Relaxed structures: WSi2 on Si(110), with segregated Te

The contact is strained to fit the semiconductor's face, in one or more orientations, and the learned potential PET-MAD chose the terminations. DFT then relaxed each cell, with the semiconductor's middle held.

A periodic cell with two interfaces (Si120Te2W24), relaxed in r2SCAN:
146
Lattice="3.8464 5.4397 0 -7.6929 5.4397 0 2.2601 0.5924 40.4018" pbc="T T T"
Si -1.923 2.72 0
Si 1.923 2.72 0
Si -3.846 4.08 0
Si 0 4.08 0
Si -1.923 8.159 0
Si -3.846 9.519 0
Si -3.846 5.44 1.923
Si 0 5.44 1.923
Si 3.846 5.44 1.923
Si -5.77 6.8 1.923
Si -1.923 6.8 1.923
Si 1.923 6.8 1.923
Si -1.923 2.72 3.846
Si 1.923 2.72 3.846
Si -3.846 4.08 3.846
Si 0 4.08 3.846
Si -1.923 8.159 3.846
Si -3.846 9.519 3.846
Si -3.856 5.427 5.772
Si 0.007 5.449 5.786
Si 3.838 5.443 5.755
Si -5.778 6.794 5.758
Si -1.93 6.791 5.78
Si 1.93 6.825 5.803
Si 1.906 2.728 7.66
Si -3.866 4.015 7.668
Si 0.021 4.133 7.741
Si -1.968 8.13 7.721
Si -3.864 9.519 7.662
Si -1.886 2.741 7.762
Si -3.91 5.495 9.459
Si 3.839 5.422 9.573
Si -1.941 6.735 9.643
Si -5.826 6.823 9.576
Si 0.048 5.503 9.687
Si 1.981 6.856 9.725
Si -3.874 9.447 11.44
Si 1.855 2.776 11.461
Te -3.975 3.93 11.627
Si -1.631 2.734 11.726
Si 0.089 4.313 11.7
Si -2.242 7.799 11.707
Si 1.621 1.544 13.438
Si 4.037 5.155 13.45
Si 0.187 5.125 13.992
Si -2.222 6.991 14.003
Si -1.593 2.358 14.062
Si -4.271 4.254 14.223
Si 2.817 3.345 14.256
W 2.436 5.593 15.346
W -4.465 6.524 15.345
W -0.055 7.404 15.345
W 0.562 2.912 15.37
W -1.994 4.688 15.365
W -2.617 9.194 15.374
Si 0.897 0.617 16.527
Si -1.66 2.43 16.634
Si 0.246 5.143 16.625
Si -2.277 6.957 16.629
Si 2.823 3.335 16.688
Si -4.231 4.234 16.678
Si -1.979 4.69 17.949
Si 2.506 5.608 17.949
Si -0.058 7.406 17.948
Si 0.571 2.868 17.953
Si -4.551 6.506 17.952
Si -2.626 9.239 17.958
W 0.902 0.614 19.218
W -1.674 2.423 19.239
W 2.823 3.334 19.245
W -4.22 4.241 19.245
W 0.255 5.147 19.235
W -2.301 6.959 19.238
Si 0.577 2.88 20.517
Si -1.982 4.694 20.525
Si 2.501 5.602 20.518
Si -4.548 6.508 20.518
Si -0.061 7.412 20.525
Si -2.624 9.226 20.526
Si 0.899 0.613 21.853
Si -1.662 2.428 21.857
Si 2.823 3.338 21.858
Si -4.225 4.239 21.865
Si 0.254 5.145 21.854
Si -2.303 6.957 21.86
W 0.578 2.883 23.129
W 2.49 5.595 23.117
W -4.545 6.513 23.126
W -0.057 7.41 23.143
W -2.621 9.223 23.145
W -1.98 4.697 23.15
Si 2.831 3.351 24.42
Si 0.262 5.143 24.434
Si 4.732 6.041 24.414
Si -2.297 6.971 24.432
Si 2.182 7.863 24.428
Si -0.386 9.675 24.427
Si 0.574 2.888 25.744
Si 2.49 5.629 25.747
Si -4.54 6.518 25.675
Si -0.065 7.407 25.741
Si -1.967 4.671 25.763
Si -2.598 9.227 25.846
W 2.796 3.354 27
W 4.726 6.099 26.976
W 2.157 7.845 26.978
W -0.327 9.703 26.999
W 0.25 5.121 27.055
W -2.275 6.913 27.051
Si -4.578 6.56 28.075
Si 2.576 5.528 28.343
Si -0.085 7.521 28.295
Si 0.622 2.861 28.354
Te -1.8 4.713 28.846
Si -3.302 8.378 28.901
Si -1.915 10.23 28.945
Si 0.403 2.111 30.667
Si 2.375 6.097 30.656
Si 0.355 7.33 30.67
Si -5.462 6.077 30.902
Si -3.512 7.352 30.971
Si -1.561 6.091 31.078
Si 2.301 4.752 32.636
Si 0.327 8.721 32.625
Si 0.402 3.359 32.664
Si -1.579 4.587 32.81
Si -3.521 8.796 32.787
Si -1.575 10.097 32.753
Si 0.365 1.977 34.6
Si 2.277 6.055 34.603
Si 0.338 7.396 34.595
Si -5.426 6.032 34.65
Si -1.588 6.033 34.655
Si -3.511 7.39 34.658
Si 0.337 3.312 36.555
Si -1.586 4.672 36.555
Si 2.26 4.672 36.555
Si -3.51 8.752 36.555
Si 0.337 8.752 36.555
Si -1.586 10.112 36.555
Si 0.337 1.952 38.479
Si -5.433 6.032 38.479
Si -1.586 6.032 38.479
Si 2.26 6.032 38.479
Si -3.51 7.392 38.479
Si 0.337 7.392 38.479

A periodic cell with two interfaces (Si160Te4W30), relaxed in r2SCAN:
194
Lattice="3.8464 5.4397 0 -11.5393 5.4397 0 1.8193 -0.8094 40.4129" pbc="T T T"
Si -5.77 2.72 0
Si -1.923 2.72 0
Si 1.923 2.72 0
Si -7.693 4.08 0
Si -3.846 4.08 0
Si 0 4.08 0
Si -5.77 8.159 0
Si -7.693 9.519 0
Si -1.923 1.36 1.923
Si -7.693 5.44 1.923
Si -3.846 5.44 1.923
Si 0 5.44 1.923
Si 3.846 5.44 1.923
Si -9.616 6.8 1.923
Si -5.77 6.8 1.923
Si -1.923 6.8 1.923
Si -1.923 2.72 3.846
Si 1.923 2.72 3.846
Si -7.693 4.08 3.846
Si -3.846 4.08 3.846
Si 0 4.08 3.846
Si -5.77 8.159 3.846
Si -1.923 8.159 3.846
Si -7.693 9.519 3.846
Si -1.885 1.347 5.718
Si -3.867 5.449 5.737
Si 0.022 5.467 5.724
Si 0.04 -0.009 5.768
Si -7.684 5.415 5.819
Si -9.583 6.804 5.795
Si -5.774 6.809 5.804
Si -1.934 6.795 5.794
Si -1.89 2.817 7.519
Si -3.881 4.027 7.588
Si 0.058 4.121 7.618
Si 1.966 2.715 7.742
Si -7.625 9.462 7.666
Si -7.692 4.076 7.794
Si -5.73 8.097 7.799
Si -1.96 8.126 7.752
Si 0.088 0.188 9.343
Si -1.84 1.448 9.345
Si -3.831 5.401 9.439
Si 0.084 5.556 9.448
Si -5.732 6.713 9.748
Si -1.954 6.747 9.684
Si -9.473 6.804 9.71
Si -7.623 5.315 9.824
Si -1.616 2.779 11.206
Si 0.115 4.265 11.348
Te -3.905 3.704 11.388
Si 1.77 2.625 11.701
Te 3.412 4.677 11.69
Si -7.752 4.071 11.902
Si -2.608 7.238 11.918
Si -5.267 7.591 11.915
Si 0.319 5.235 13.414
Si -1.513 2.417 13.461
Si -4.146 6.147 13.5
Si -8.567 7.024 13.527
Si -6.061 3.503 13.571
Si -6.587 9.722 13.623
W -3.681 3.857 14.286
W 2.748 5.58 14.34
W -1.768 6.59 14.303
W 0.872 2.897 14.374
W -8.13 4.743 14.362
W -6.189 7.448 14.35
Si -3.13 1.517 15.233
Si -1.187 4.236 15.203
Si -5.673 5.16 15.339
Si -10.172 6.058 15.306
Si -3.755 7.857 15.319
Si -8.248 8.739 15.305
Si -0.642 1.881 16.235
Si -5.118 2.792 16.235
Si 1.277 4.603 16.246
Si -3.174 5.516 16.23
Si -7.682 6.421 16.276
Si -5.755 9.138 16.276
W -2.67 3.188 17.216
W -0.736 5.903 17.236
W 1.822 2.278 17.263
W -7.151 4.092 17.266
W 3.742 5.003 17.251
W -5.223 6.813 17.264
Si -0.212 3.578 18.229
Si -4.682 4.485 18.243
Si -9.178 5.391 18.249
Si 1.713 6.299 18.229
Si -2.758 7.201 18.242
Si -7.255 8.113 18.247
Si 0.375 1.237 19.203
Si -4.104 2.143 19.194
Si 2.3 3.959 19.203
Si -2.182 4.862 19.195
Si -6.664 5.77 19.216
Si -4.738 8.491 19.217
W -1.65 2.535 20.192
W -6.122 3.438 20.207
W 0.276 5.254 20.196
W -4.201 6.159 20.203
W -8.693 7.067 20.204
W -6.771 9.786 20.196
Si 0.813 2.923 21.183
Si -3.667 3.831 21.205
Si -8.146 4.737 21.196
Si 2.739 5.643 21.183
Si -1.743 6.551 21.204
Si -6.225 7.455 21.196
Si 1.406 0.583 22.151
Si -3.09 1.489 22.156
Si 3.329 3.301 22.153
Si -1.168 4.213 22.157
Si -5.638 5.115 22.169
Si -3.713 7.835 22.169
W -0.621 1.883 23.134
W 1.297 4.601 23.136
W -7.668 6.411 23.148
W -5.748 9.137 23.137
W -5.103 2.787 23.183
W -3.19 5.511 23.163
Si 1.827 2.277 24.126
Si 3.754 4.994 24.124
Si -2.656 3.183 24.164
Si -7.132 4.094 24.165
Si -0.753 5.899 24.169
Si -5.204 6.812 24.153
Si -0.174 3.559 25.082
Si -9.143 5.357 25.095
Si 1.745 6.255 25.061
Si -7.219 8.118 25.097
Si -4.645 4.459 25.164
Si -2.742 7.179 25.195
W 0.354 1.233 26.04
W -4.798 8.516 26.024
W -4.096 2.12 26.114
W 2.26 3.969 26.051
W -2.162 4.826 26.097
W -6.677 5.836 26.058
Si 2.657 1.694 26.777
Si -1.717 2.474 26.83
Si -6.261 3.56 26.937
Si 4.639 4.391 26.878
Si 0.215 5.27 26.901
Si -4.248 6.179 26.985
Si -0.028 1.909 28.501
Si 1.333 3.83 28.49
Si -1.328 4.182 28.483
Te -7.349 6.735 28.713
Si -5.728 8.801 28.719
Te -3.88 2.279 29.014
Si -4.057 7.173 29.044
Si -6.165 3.212 29.196
Si -0.168 0.676 30.587
Si -1.992 4.683 30.718
Si 1.789 4.716 30.658
Si -6.014 10.064 30.708
Si -4.029 5.881 30.949
Si -0.113 6.027 30.968
Si -5.948 4.543 31.06
Si -7.878 5.799 31.066
Si -0.102 1.917 32.617
Si 1.784 3.334 32.61
Si -1.989 3.307 32.655
Si -7.861 7.407 32.744
Si -5.913 8.714 32.672
Si -3.912 1.963 32.819
Si -4.003 7.308 32.788
Si -5.902 3.174 32.888
Si -0.112 0.576 34.591
Si -2.014 4.635 34.617
Si 1.825 4.62 34.607
Si -7.834 5.999 34.644
Si -5.905 10.066 34.619
Si -5.909 4.642 34.693
Si -3.97 5.964 34.685
Si -0.081 5.982 34.673
Si -3.95 1.91 36.566
Si -0.104 1.91 36.566
Si -5.874 3.27 36.566
Si -2.027 3.27 36.566
Si 1.819 3.27 36.566
Si -7.797 7.35 36.566
Si -3.95 7.35 36.566
Si -5.874 8.71 36.566
Si -0.104 0.551 38.49
Si -9.72 4.63 38.49
Si -5.874 4.63 38.49
Si -2.027 4.63 38.49
Si 1.819 4.63 38.49
Si -7.797 5.99 38.49
Si -3.95 5.99 38.49
Si -0.104 5.99 38.49

A periodic cell with two interfaces (Si156Te4W30), relaxed in r2SCAN:
190
Lattice="7.6929 5.4397 0 -7.6929 5.4397 0 -3.048 -0.9815 39.5669" pbc="T T T"
Si -1.923 2.72 0
Si 1.923 2.72 0
Si -3.846 4.08 0
Si 0 4.08 0
Si 3.846 4.08 0
Si -1.923 8.159 0
Si 1.923 8.159 0
Si 0 9.519 0
Si -1.923 1.36 1.923
Si -7.693 5.44 1.923
Si -3.846 5.44 1.923
Si 0 5.44 1.923
Si 3.846 5.44 1.923
Si -5.77 6.8 1.923
Si -1.923 6.8 1.923
Si 1.923 6.8 1.923
Si -1.923 2.72 3.846
Si 1.923 2.72 3.846
Si -3.846 4.08 3.846
Si 0 4.08 3.846
Si 3.846 4.08 3.846
Si -1.923 8.16 3.846
Si 1.923 8.159 3.846
Si 0 9.519 3.846
Si -0.015 5.469 5.738
Si -5.775 6.77 5.734
Si -1.928 1.365 5.772
Si -7.706 5.429 5.784
Si -3.848 5.414 5.809
Si 3.841 5.45 5.757
Si -1.946 6.803 5.782
Si 1.922 6.808 5.788
Si 1.89 2.743 7.59
Si -0.013 4.105 7.629
Si 3.83 4.056 7.641
Si -1.917 2.729 7.699
Si -1.937 8.155 7.719
Si 1.922 8.166 7.735
Si -0.014 9.49 7.707
Si -3.855 4.081 7.788
Si -5.828 6.791 9.44
Si -1.897 1.239 9.526
Si 3.816 5.433 9.532
Si -0.024 5.51 9.503
Si -7.642 5.321 9.678
Si -3.886 5.512 9.691
Si -1.949 6.842 9.674
Si 1.914 6.806 9.657
Si 1.558 2.493 11.424
Si -0.06 4.187 11.402
Si 4.255 4.356 11.523
Te -2.216 2.785 11.618
Si -7.36 4.398 11.879
Si -2.102 7.75 11.864
Si -3.94 5.029 12.02
Te 2.094 7.396 12.441
Si 5.969 4.956 12.931
Si 0.56 1.118 12.994
Si 3.188 2.92 13.009
Si -0.666 5.641 13.116
W -0.355 8.103 13.704
W -5.616 4.479 13.809
W 3.519 5.31 13.898
W -2.986 6.388 13.884
W 0.878 3.575 14.02
W -1.632 1.729 14.078
Si -3.96 2.441 14.801
Si -1.572 4.157 14.802
Si 1.114 5.97 14.832
Si -5.373 6.906 14.846
Si -2.743 8.772 14.824
Si -7.892 5.125 14.941
Si 2.563 3.954 15.844
Si -3.892 4.872 15.769
Si -1.311 6.684 15.815
Si 1.275 8.464 15.775
Si -0.003 2.154 15.898
Si 5.084 5.75 15.862
W 0.165 4.613 16.828
W -6.229 5.486 16.834
W 2.729 6.412 16.801
W -3.684 7.307 16.825
W -1.098 9.093 16.813
W -2.406 2.784 16.878
Si -0.917 0.681 17.825
Si 1.655 2.5 17.823
Si -4.768 3.42 17.795
Si 4.215 4.3 17.81
Si -2.215 5.224 17.797
Si 0.361 7.046 17.8
Si -3.327 1.368 18.797
Si -0.763 3.19 18.801
Si -7.171 4.088 18.792
Si 1.803 5.001 18.785
Si -4.6 5.909 18.792
Si -2.049 7.706 18.786
W 0.719 1.102 19.788
W 3.278 2.911 19.783
W -3.136 3.824 19.804
W 5.838 4.72 19.778
W -0.568 5.631 19.783
W 2 7.438 19.762
Si -1.659 1.734 20.774
Si 0.912 3.556 20.78
Si -5.502 4.455 20.769
Si 3.464 5.354 20.774
Si -2.94 6.261 20.781
Si -0.374 8.072 20.765
Si -7.912 5.141 21.741
Si -2.791 8.762 21.743
Si -4.061 2.402 21.771
Si -1.498 4.216 21.766
Si 1.079 6.038 21.769
Si -5.351 6.962 21.756
W -2.6 0.336 22.732
W -6.422 3.038 22.688
W 2.548 3.955 22.741
W -1.3 6.648 22.738
W -0.037 2.169 22.753
W -3.865 4.85 22.765
Si -6.219 5.511 23.704
Si -3.698 7.307 23.722
Si -1.132 9.107 23.668
Si -2.41 2.797 23.791
Si 0.177 4.578 23.751
Si 2.757 6.39 23.797
Si -0.935 0.696 24.625
Si 1.609 2.49 24.742
Si 4.239 4.355 24.72
Si -2.249 5.291 24.734
Si -4.867 3.38 24.764
Si 0.438 7.104 24.763
W -7.194 4.092 25.488
W -2.012 7.686 25.546
W 1.852 4.873 25.682
W -4.653 5.951 25.668
W -3.21 1.342 25.756
W -0.779 3.159 25.862
Si -0.467 5.62 26.45
Si -9.387 4.702 26.572
Si -7.102 6.305 26.635
Si -4.321 8.341 26.557
Te -3.228 3.865 27.126
Si 2.807 6.232 27.546
Si -1.464 1.422 27.687
Si 0.97 3.51 27.702
Te -6.609 3.036 27.947
Si -5.387 6.904 28.043
Si -2.69 8.766 28.142
Si -1.071 7.073 28.165
Si -1.179 0.499 29.888
Si 0.82 4.418 29.893
Si -3.043 4.454 29.909
Si 2.757 5.748 29.875
Si -6.925 4.581 30.041
Si -4.945 5.828 30.034
Si 4.699 4.469 30.126
Si -1.105 5.75 30.064
Si -4.964 1.739 31.779
Si -3.05 3.094 31.831
Si 0.81 3.104 31.848
Si -1.113 1.769 31.86
Si -6.902 3.091 31.867
Si -4.957 7.204 31.926
Si -1.115 7.155 31.938
Si -3.017 8.516 31.976
Si -1.113 0.39 33.782
Si -6.891 4.454 33.795
Si -3.048 4.45 33.779
Si 0.82 4.456 33.785
Si 4.65 4.488 33.834
Si -4.967 5.809 33.809
Si -1.111 5.789 33.829
Si 2.723 5.844 33.757
Si -4.971 1.738 35.72
Si -1.125 1.738 35.72
Si -6.894 3.098 35.72
Si -3.048 3.098 35.72
Si 0.798 3.098 35.72
Si -4.971 7.178 35.72
Si -1.125 7.178 35.72
Si -3.048 8.538 35.72
Si -1.125 0.378 37.644
Si -6.894 4.458 37.644
Si -3.048 4.458 37.644
Si 0.798 4.458 37.644
Si 4.645 4.458 37.644
Si -4.971 5.818 37.644
Si -1.125 5.818 37.644
Si 2.722 5.818 37.644
